Relaxed structures: Fm-3m LiF(100) on I41/amd TaBO4(110)

6 cells of LiF(100) on 2 of TaBO4(110), with [011] along [001]; the film is strained by +4.3% and −2.2% in the plane and −0.5% along its normal. The learned potential PET-MAD placed the film on the substrate, for up to three pairs of terminations. DFT then relaxed up to 6 Å on each side of the interface, with the rest of the substrate held and the rest of the film rigid, and the same atoms of each slab alone.

The interface (16 B, 54 F, 54 Li, 64 O and 16 Ta atoms), relaxed in r2SCAN+rVV10:
204
Lattice="2.9092 4.6516 0 -7.4377 4.6516 0 0 0 50.4" pbc="T T F"
O -0.968 3.603 7.639
O -3.233 8.255 7.639
O -1.278 1.042 7.65
O -3.542 5.694 7.65
B -1.131 2.325 8.377
B -3.395 6.976 8.377
Ta -4.851 4.652 8.633
Ta 0.322 4.652 8.633
O -2.373 2.049 9.264
O 0.099 2.61 9.278
O -4.637 6.701 9.264
O -2.165 7.262 9.278
O -3.457 4.28 9.981
O 1.716 4.28 9.981
O -6.249 5.027 9.975
O -1.075 5.027 9.975
Ta -3.718 2.327 10.73
Ta 1.455 2.328 10.73
B -0.001 0.002 10.766
B -2.265 4.653 10.766
O -0.147 1.224 11.538
O -2.112 3.428 11.532
O -2.412 5.875 11.538
O -4.376 8.079 11.532
O -4.699 3.426 12.146
O 0.475 3.426 12.146
O -5.001 5.877 12.144
O 0.172 5.877 12.144
Ta -1.132 2.326 12.931
B -4.851 4.652 12.931
B 0.322 4.652 12.931
Ta -3.396 6.977 12.931
O -6.026 4.253 13.716
O -0.853 4.253 13.716
O -3.676 5.05 13.716
O 1.498 5.05 13.716
O 0.279 1.928 14.339
O -2.544 2.724 14.339
O -1.985 6.579 14.339
O -4.808 7.376 14.339
Ta 0 0 15.124
B -3.719 2.326 15.124
B 1.455 2.326 15.124
Ta -2.264 4.652 15.124
O -3.875 3.557 15.91
O 1.298 3.557 15.91
O -5.827 5.746 15.91
O -0.653 5.746 15.91
O -0.976 1.095 16.532
O -1.288 3.557 16.532
O -3.24 5.746 16.532
O -3.553 8.209 16.532
B -1.132 2.326 17.317
Ta -4.851 4.652 17.317
Ta 0.322 4.652 17.317
B -3.396 6.977 17.317
O -2.307 1.927 18.103
O 0.043 2.724 18.103
O -4.572 6.579 18.103
O -2.221 7.376 18.103
O -3.44 4.253 18.725
O 1.734 4.253 18.725
O -6.262 5.05 18.725
O -1.089 5.05 18.725
B 0 0 19.511
Ta -3.719 2.326 19.511
Ta 1.455 2.326 19.511
B -2.264 4.652 19.511
O -0.147 1.227 20.288
O -2.113 3.425 20.287
O -2.422 5.879 20.309
O -4.37 8.074 20.305
O -4.695 3.425 20.936
O 0.483 3.422 20.908
O -4.996 5.87 20.926
O 0.166 5.878 20.899
Ta -1.131 2.326 21.685
B -4.847 4.65 21.694
B 0.326 4.654 21.69
Ta -3.401 6.978 21.73
O 1.519 5.042 22.446
O -6.026 4.267 22.502
O -0.871 4.269 22.455
O -3.68 5.042 22.523
O 0.205 1.995 23.149
O -2.483 2.664 23.112
O -4.795 7.313 23.15
O -2.02 6.648 23.175
Ta -7.411 4.649 23.844
Ta -2.275 4.664 23.855
B 1.397 2.413 24.007
B -0.741 6.894 23.986
O 1.399 3.715 24.676
O -0.745 5.611 24.677
O -3.549 3.429 24.82
O -6.116 5.863 24.835
F -3.589 8.271 25.354
F -3.131 5.584 25.55
Li -4.852 4.527 25.704
Li 1.188 4.009 26.576
Li -0.865 5.596 26.638
Li -3.55 7.026 26.725
F -0.694 3.676 26.846
F -1.805 1.236 26.866
Li 0.091 1.91 26.918
Li -2.56 3.016 26.872
F -1.58 7.343 27.045
F -5.465 7.019 27.07
Li -1.957 1.261 28.884
F 0.012 1.667 28.858
Li -4.498 2.866 28.875
F -2.511 3.265 28.851
Li -0.542 3.674 28.887
F -1.055 5.534 28.91
Li -5.453 6.739 28.886
F -3.514 7.107 28.913
F 1.442 4.065 28.973
F -4.976 4.798 28.951
Li -6.922 4.39 29.06
Li -3.033 5.179 29.062
F -1.978 1.319 30.892
Li -0.011 1.709 30.896
F -4.457 2.849 30.9
Li -2.494 3.223 30.895
F -0.536 3.623 30.891
Li 1.424 4.017 30.899
F -6.935 4.407 30.929
Li -4.974 4.794 30.908
F -3.002 5.175 30.926
Li -1.022 5.572 30.887
F -5.484 6.735 30.908
Li -3.516 7.116 30.92
Li -1.978 1.304 32.881
F -0.011 1.691 32.881
Li -4.458 2.854 32.881
F -2.491 3.242 32.881
Li -0.524 3.629 32.881
F 1.443 4.017 32.881
Li -6.937 4.405 32.881
F -4.97 4.792 32.881
Li -3.003 5.18 32.881
F -1.036 5.567 32.881
Li -5.482 6.73 32.881
F -3.515 7.118 32.881
F -1.978 1.304 34.853
Li -0.011 1.691 34.853
F -4.458 2.854 34.853
Li -2.491 3.242 34.853
F -0.524 3.629 34.853
Li 1.443 4.017 34.853
F -6.937 4.405 34.853
Li -4.97 4.792 34.853
F -3.003 5.18 34.853
Li -1.036 5.567 34.853
F -5.482 6.73 34.853
Li -3.515 7.118 34.853
Li -1.978 1.304 36.826
F -0.011 1.691 36.826
Li -4.458 2.854 36.826
F -2.491 3.242 36.826
Li -0.524 3.629 36.826
F 1.443 4.017 36.826
Li -6.937 4.405 36.826
F -4.97 4.792 36.826
Li -3.003 5.18 36.826
F -1.036 5.567 36.826
Li -5.482 6.73 36.826
F -3.515 7.118 36.826
F -1.978 1.304 38.798
Li -0.011 1.691 38.798
F -4.458 2.854 38.798
Li -2.491 3.242 38.798
F -0.524 3.629 38.798
Li 1.443 4.017 38.798
F -6.937 4.405 38.798
Li -4.97 4.792 38.798
F -3.003 5.18 38.798
Li -1.036 5.567 38.798
F -5.482 6.73 38.798
Li -3.515 7.118 38.798
Li -1.972 1.306 40.783
F -0.01 1.692 40.773
Li -4.452 2.857 40.783
F -2.489 3.242 40.773
Li -0.518 3.632 40.783
F 1.445 4.018 40.773
Li -6.931 4.407 40.783
F -4.968 4.793 40.773
Li -2.997 5.183 40.783
F -1.034 5.568 40.773
Li -5.476 6.733 40.783
F -3.514 7.119 40.773
Li -0.009 1.691 42.706
Li -2.489 3.241 42.706
Li 1.445 4.017 42.706
Li -4.968 4.792 42.706
Li -1.034 5.567 42.706
Li -3.513 7.118 42.706
F -1.975 1.305 42.786
F -4.454 2.856 42.786
F -0.52 3.631 42.786
F -6.933 4.406 42.786
F -2.999 5.181 42.786
F -5.478 6.732 42.786

The strained slab of Fm-3m LiF(100) alone (54 F and 54 Li atoms), relaxed in r2SCAN+rVV10:
108
Lattice="2.9092 4.6516 0 -7.4377 4.6516 0 0 0 30.24" pbc="T T F"
F -1.963 1.297 7.202
F -4.443 2.847 7.202
F -0.509 3.623 7.203
F -6.921 4.398 7.202
F -2.988 5.173 7.202
F -5.467 6.724 7.202
Li 0.004 1.686 7.262
Li -2.477 3.232 7.262
Li 1.459 4.011 7.261
Li -4.956 4.785 7.261
Li -1.023 5.558 7.262
Li -3.5 7.111 7.261
Li -1.965 1.296 9.189
F 0.004 1.685 9.201
Li -4.445 2.845 9.19
F -2.476 3.235 9.201
Li -0.509 3.622 9.189
F 1.459 4.011 9.201
Li -6.922 4.398 9.189
F -4.955 4.785 9.201
Li -2.99 5.171 9.189
F -1.022 5.561 9.201
Li -5.468 6.725 9.189
F -3.5 7.111 9.201
F -1.964 1.297 11.174
Li 0.002 1.685 11.175
F -4.444 2.847 11.174
Li -2.478 3.234 11.175
F -0.509 3.623 11.174
Li 1.456 4.01 11.175
F -6.923 4.398 11.174
Li -4.958 4.785 11.175
F -2.989 5.173 11.174
Li -1.024 5.561 11.175
F -5.468 6.724 11.174
Li -3.503 7.111 11.175
Li -1.965 1.298 13.15
F 0.002 1.685 13.15
Li -4.444 2.848 13.15
F -2.478 3.236 13.15
Li -0.511 3.623 13.15
F 1.456 4.011 13.15
Li -6.924 4.399 13.15
F -4.957 4.786 13.15
Li -2.99 5.174 13.15
F -1.023 5.562 13.15
Li -5.469 6.724 13.15
F -3.502 7.112 13.15
F -1.965 1.298 15.122
Li 0.002 1.685 15.122
F -4.444 2.848 15.122
Li -2.478 3.236 15.122
F -0.511 3.623 15.122
Li 1.456 4.011 15.122
F -6.924 4.399 15.122
Li -4.957 4.786 15.122
F -2.99 5.174 15.122
Li -1.023 5.562 15.122
F -5.469 6.724 15.122
Li -3.502 7.112 15.122
Li -1.965 1.298 17.095
F 0.002 1.685 17.095
Li -4.444 2.848 17.095
F -2.478 3.236 17.095
Li -0.511 3.623 17.095
F 1.456 4.011 17.095
Li -6.924 4.399 17.095
F -4.957 4.786 17.095
Li -2.99 5.174 17.095
F -1.023 5.562 17.095
Li -5.469 6.724 17.095
F -3.502 7.112 17.095
F -1.965 1.298 19.067
Li 0.002 1.685 19.067
F -4.444 2.848 19.067
Li -2.478 3.236 19.067
F -0.511 3.623 19.067
Li 1.456 4.011 19.067
F -6.924 4.399 19.067
Li -4.957 4.786 19.067
F -2.99 5.174 19.067
Li -1.023 5.562 19.067
F -5.469 6.724 19.067
Li -3.502 7.112 19.067
F 0.003 1.686 21.042
F -2.476 3.236 21.042
F 1.458 4.011 21.042
F -4.955 4.787 21.042
F -1.021 5.562 21.042
F -3.501 7.113 21.042
Li -1.959 1.3 21.052
Li -4.439 2.851 21.052
Li -0.505 3.626 21.052
Li -6.918 4.401 21.052
Li -2.984 5.177 21.052
Li -5.463 6.727 21.052
Li 0.004 1.685 22.975
Li -2.475 3.235 22.975
Li 1.458 4.011 22.975
Li -4.955 4.786 22.975
Li -1.021 5.561 22.975
Li -3.5 7.112 22.975
F -1.961 1.299 23.055
F -4.441 2.85 23.055
F -0.507 3.625 23.055
F -6.92 4.4 23.055
F -2.986 5.175 23.055
F -5.465 6.726 23.055
